Relaxed crystal structures

CaTiF6 (R-3), relaxed in r2SCAN+U:
{"group": "R-3", "cell": {"a": 5.657, "c": 14.313}, "sites": [["Ti", "3a", 0, 0, 0], ["Ca", "3b", 0, 0, 0.5], ["F", "18f", 0.2225, 0.3009, 0.0756]]}

CaTiF6 (Fm-3m), relaxed in r2SCAN+U:
{"group": "Fm-3m", "cell": {"a": 8.246}, "sites": [["Ti", "4a", 0, 0, 0], ["Ca", "4b", 0.5, 0.5, 0.5], ["F", "24e", 0.2271, 0, 0]]}

Ca6Ti6GeF40 (P-1), relaxed in r2SCAN+U:
{"group": "P-1", "cell": {"a": 5.869, "b": 9.366, "c": 16.759, "alpha": 83.18, "beta": 87.33, "gamma": 70.65}, "sites": [["Ge", "1f", 0.5, 0, 0.5], ["Ca", "2i", 0.8591, 0.2699, 0.4269], ["Ca", "2i", 0.728, 0.5851, 0.8488], ["Ca", "2i", 0.5631, 0.8542, 0.2908], ["Ti", "2i", 0.9229, 0.1272, 0.2076], ["Ti", "2i", 0.7917, 0.4334, 0.6373], ["Ti", "2i", 0.6463, 0.7018, 0.0778], ["F", "2i", 0.5018, 0.8978, 0.0654], ["F", "2i", 0.4722, 0.5719, 0.0881], ["F", "2i", 0.9736, 0.6178, 0.0841], ["F", "2i", 0.6373, 0.6993, 0.1895], ["F", "2i", 0.6724, 0.6838, 0.9678], ["F", "2i", 0.99, 0.3151, 0.1933], ["F", "2i", 0.8389, 0.9499, 0.2286], ["F", "2i", 0.2545, 0.0189, 0.2171], ["F", "2i", 0.5888, 0.2428, 0.2094], ["F", "2i", 0.9211, 0.1391, 0.3214], ["F", "2i", 0.9219, 0.1264, 0.1013], ["F", "2i", 0.8802, 0.6092, 0.6231], ["F", "2i", 0.7031, 0.2572, 0.6556], ["F", "2i", 0.1196, 0.3158, 0.6426], ["F", "2i", 0.4644, 0.552, 0.6343], ["F", "2i", 0.7896, 0.4392, 0.7494], ["F", "2i", 0.7936, 0.4227, 0.527], ["F", "2i", 0.5769, 0.172, 0.4872], ["F", "2i", 0.818, 0.8918, 0.5016], ["F", "2i", 0.5021, 0.9991, 0.6075]]}

Ca3Ti4F22 (P2), relaxed in r2SCAN+U:
{"group": "P2", "cell": {"a": 5.723, "b": 5.861, "c": 14.353, "beta": 97.28}, "sites": [["Ti", "1a", 0, 0, 0], ["Ca", "1c", 0.5, 0.5018, 0], ["Ca", "2e", 0.0973, 0.0084, 0.2903], ["Ti", "2e", 0.5933, 0.5032, 0.2826], ["Ti", "1d", 0.5, 0.19, 0.5], ["F", "2e", 0.2323, 0.2274, 0.0103], ["F", "2e", 0.2324, 0.7748, 0.012], ["F", "2e", 1.0041, 0.9971, 0.1311], ["F", "2e", 0.8305, 0.7209, 0.3071], ["F", "2e", 0.82, 0.2766, 0.2834], ["F", "2e", 0.354, 0.7182, 0.2835], ["F", "2e", 0.3634, 0.2764, 0.2571], ["F", "2e", 0.5963, 0.5443, 0.1551], ["F", "2e", 0.5851, 0.4473, 0.4164], ["F", "2e", 0.1995, 0.1941, 0.4312], ["F", "2e", 0.4064, 0.9929, 0.582]]}

Ca6Ti6GeF40 (P1), relaxed in r2SCAN+U:
{"group": "P1", "cell": {"a": 5.619, "b": 5.776, "c": 26.358, "alpha": 85.55, "beta": 87.04, "gamma": 89.71}, "sites": [["Ca", "1a", 0.977, 0.931, 0.1557], ["Ca", "1a", 0.6615, 0.7716, 0.3722], ["Ca", "1a", 0.5294, 0.4874, -0.0094], ["Ca", "1a", 0.1171, 0.1877, 0.5351], ["Ca", "1a", 0.5797, 0.624, 0.6826], ["Ca", "1a", 0.0493, 0.0567, 0.839], ["Ti", "1a", 0.489, 0.4334, 0.1429], ["Ti", "1a", 0.1633, 0.2582, 0.3834], ["Ti", "1a", 0.4431, 0.0474, 0.2629], ["Ti", "1a", 0.0309, -0.0149, -0.0033], ["Ti", "1a", 0.6165, 0.6897, 0.5282], ["Ti", "1a", 0.5507, 0.556, 0.8368], ["Ge", "1a", 0.081, 0.122, 0.6864], ["F", "1a", 0.7641, 0.5993, 0.1517], ["F", "1a", 0.9274, 0.4689, 0.3632], ["F", "1a", 0.6819, 0.1782, 0.131], ["F", "1a", 0.978, -0.0038, 0.3791], ["F", "1a", 0.294, 0.6809, 0.1584], ["F", "1a", 0.3781, 0.496, 0.3887], ["F", "1a", 0.223, 0.2464, 0.1388], ["F", "1a", 0.4143, 0.0536, 0.3977], ["F", "1a", 0.4961, 0.5263, 0.075], ["F", "1a", 0.0649, 0.2635, 0.4509], ["F", "1a", 0.4846, 0.3326, 0.2172], ["F", "1a", 0.2543, 0.2365, 0.3101], ["F", "1a", 0.1639, -0.0074, 0.2309], ["F", "1a", 0.6891, 0.104, 0.3033], ["F", "1a", 0.397, 0.7804, 0.3045], ["F", "1a", 0.65, 0.9117, 0.2186], ["F", "1a", 0.2096, 0.2534, 0.0029], ["F", "1a", 0.8512, 0.7185, 0.9886], ["F", "1a", 0.3108, 0.8129, -0.0093], ["F", "1a", 0.7522, 0.165, 0.9996], ["F", "1a", 1.0144, 0.9208, 0.0674], ["F", "1a", 0.0501, 0.0457, 0.925], ["F", "1a", 0.8001, 0.9522, 0.5374], ["F", "1a", 0.4329, 0.4252, 0.5219], ["F", "1a", 0.8809, 0.5004, 0.5421], ["F", "1a", 0.3504, 0.8816, 0.5182], ["F", "1a", 0.5319, 0.666, 0.5988], ["F", "1a", 0.6975, 0.7106, 0.4588], ["F", "1a", 0.2898, 0.3493, 0.6954], ["F", "1a", 0.8725, 0.8961, 0.6762], ["F", "1a", 0.3102, 0.9072, 0.6966], ["F", "1a", 0.8521, 0.3367, 0.6753], ["F", "1a", 0.9997, 0.0982, 0.7534], ["F", "1a", 0.1647, 0.1448, 0.6192], ["F", "1a", 0.7272, 0.8215, 0.8471], ["F", "1a", 0.3721, 0.2905, 0.8277], ["F", "1a", 0.8253, 0.3754, 0.8439], ["F", "1a", 0.2772, 0.7406, 0.8311], ["F", "1a", 0.4854, 0.5061, 0.9072], ["F", "1a", 0.6196, 0.5992, 0.7668]]}

Ca5Ti5Ge2F38 (P-1), relaxed in r2SCAN+U:
{"group": "P-1", "cell": {"a": 5.842, "b": 5.514, "c": 24.416, "alpha": 82.45, "beta": 86.18, "gamma": 90.47}, "sites": [["Ti", "1a", 0, 0, 0], ["Ca", "1e", 0.5, 0.5, 0], ["Ca", "2i", 0.9517, 0.9235, 0.1676], ["Ti", "2i", 0.4499, 0.4216, 0.1703], ["Ge", "2i", 0.903, 0.8457, 0.3307], ["Ca", "2i", 0.3992, 0.3421, 0.3411], ["Ti", "2i", 0.1925, 0.7744, 0.4609], ["F", "2i", 0.1765, 0.2891, 0.9893], ["F", "2i", 0.2704, 0.8246, 0.9917], ["F", "2i", 0.0323, 0.9761, 0.0762], ["F", "2i", 0.6262, 0.7109, 0.1607], ["F", "2i", 0.2742, 0.1325, 0.1788], ["F", "2i", 0.7215, 0.248, 0.1623], ["F", "2i", 0.1786, 0.5973, 0.1768], ["F", "2i", 0.4715, 0.3927, 0.2473], ["F", "2i", 0.4264, 0.45, 0.0932], ["F", "2i", 0.0984, 0.1017, 0.3229], ["F", "2i", 0.7127, 0.5859, 0.3426], ["F", "2i", 0.1401, 0.6481, 0.3211], ["F", "2i", 0.6702, 0.0435, 0.3428], ["F", "2i", 0.9394, 0.8028, 0.407], ["F", "2i", 0.8608, 0.8831, 0.2586], ["F", "2i", 0.3189, 0.0442, 0.4195], ["F", "2i", 0.3268, 0.5598, 0.4193], ["F", "2i", 0.3823, 0.7458, 0.5137], ["F", "1b", 0, 0, 0.5], ["F", "1g", 0, 0.5, 0.5]]}

Ca5Ti5Ge2F38 (P-1), relaxed in r2SCAN+U:
{"group": "P-1", "cell": {"a": 5.519, "b": 5.802, "c": 24.06, "alpha": 85.29, "beta": 89.94, "gamma": 89.08}, "sites": [["Ti", "1a", 0, 0, 0], ["Ca", "1e", 0.5, 0.5, 0], ["Ca", "2i", 0.9999, 0.9467, 0.1722], ["Ca", "2i", 0.7565, 0.7918, 0.4063], ["Ge", "2i", 0.5055, 0.4493, 0.1625], ["Ti", "2i", 0.2608, 0.2772, 0.4251], ["Ti", "2i", 0.4924, 0.0645, 0.2904], ["F", "2i", 0.7686, 0.6195, 0.1693], ["F", "2i", 0.701, 0.2134, 0.1472], ["F", "2i", 0.3117, 0.679, 0.1817], ["F", "2i", 0.2507, 0.265, 0.1579], ["F", "2i", 0.4781, 0.548, 0.0907], ["F", "2i", 0.5296, 0.3528, 0.2394], ["F", "2i", 0.0167, 0.4863, 0.4004], ["F", "2i", 0.0699, 0.0191, 0.4206], ["F", "2i", 0.4804, 0.5135, 0.4274], ["F", "2i", 0.5205, 0.071, 0.4384], ["F", "2i", 0.1835, 0.29, 0.4985], ["F", "2i", 0.3288, 0.2549, 0.343], ["F", "2i", 0.2004, 0.0151, 0.256], ["F", "2i", 0.7638, 0.1078, 0.3331], ["F", "2i", 0.4544, 0.7997, 0.336], ["F", "2i", 0.6864, 0.9283, 0.241], ["F", "2i", 0.1756, 0.2716, 0.0041], ["F", "2i", 0.2847, 0.8319, 0.9883], ["F", "2i", 0.0321, 0.9352, 0.0777]]}
